Relaxed crystal structures

MgZrIr2 (P4/mmm), relaxed in r2SCAN:
{"group": "P4/mmm", "cell": {"a": 3.248, "c": 6.203}, "sites": [["Mg", "1a", 0, 0, 0], ["Zr", "1b", 0, 0, 0.5], ["Ir", "2h", 0.5, 0.5, 0.2475]]}

MgZrIr2 (P4/mmm), relaxed in r2SCAN:
{"group": "P4/mmm", "cell": {"a": 4.405, "c": 3.349}, "sites": [["Mg", "1a", 0, 0, 0], ["Zr", "1c", 0.5, 0.5, 0], ["Ir", "2e", 0, 0.5, 0.5]]}
